Relaxed crystal structures

ThRhSb (F-43m), relaxed in HSE06+D3:
{"group": "F-43m", "cell": {"a": 6.577}, "sites": [["Th", "4a", 0, 0, 0], ["Rh", "4c", 0.25, 0.25, 0.25], ["Sb", "4b", 0.5, 0.5, 0.5]]}

NbRuSb (F-43m), relaxed in HSE06+D3:
{"group": "F-43m", "cell": {"a": 6.05}, "sites": [["Nb", "4a", 0, 0, 0], ["Ru", "4c", 0.25, 0.25, 0.25], ["Sb", "4b", 0.5, 0.5, 0.5]]}

ZrRhSb (F-43m), relaxed in HSE06+D3:
{"group": "F-43m", "cell": {"a": 6.182}, "sites": [["Zr", "4a", 0, 0, 0], ["Rh", "4c", 0.25, 0.25, 0.25], ["Sb", "4b", 0.5, 0.5, 0.5]]}

ScPtSb (F-43m), relaxed in HSE06+D3:
{"group": "F-43m", "cell": {"a": 6.239}, "sites": [["Sc", "4a", 0, 0, 0], ["Pt", "4c", 0.25, 0.25, 0.25], ["Sb", "4b", 0.5, 0.5, 0.5]]}

YPdSb (F-43m), relaxed in HSE06+D3:
{"group": "F-43m", "cell": {"a": 6.45}, "sites": [["Y", "4a", 0, 0, 0], ["Pd", "4c", 0.25, 0.25, 0.25], ["Sb", "4b", 0.5, 0.5, 0.5]]}

LiZnSb (F-43m), relaxed in HSE06+D3:
{"group": "F-43m", "cell": {"a": 6.216}, "sites": [["Li", "4a", 0, 0, 0], ["Zn", "4b", 0.5, 0.5, 0.5], ["Sb", "4c", 0.25, 0.25, 0.25]]}

LiMgSb (F-43m), relaxed in HSE06+D3:
{"group": "F-43m", "cell": {"a": 6.476}, "sites": [["Li", "4a", 0, 0, 0], ["Mg", "4b", 0.5, 0.5, 0.5], ["Sb", "4c", 0.25, 0.25, 0.25]]}

LiCdSb (F-43m), relaxed in HSE06+D3:
{"group": "F-43m", "cell": {"a": 6.529}, "sites": [["Li", "4a", 0, 0, 0], ["Cd", "4b", 0.5, 0.5, 0.5], ["Sb", "4c", 0.25, 0.25, 0.25]]}
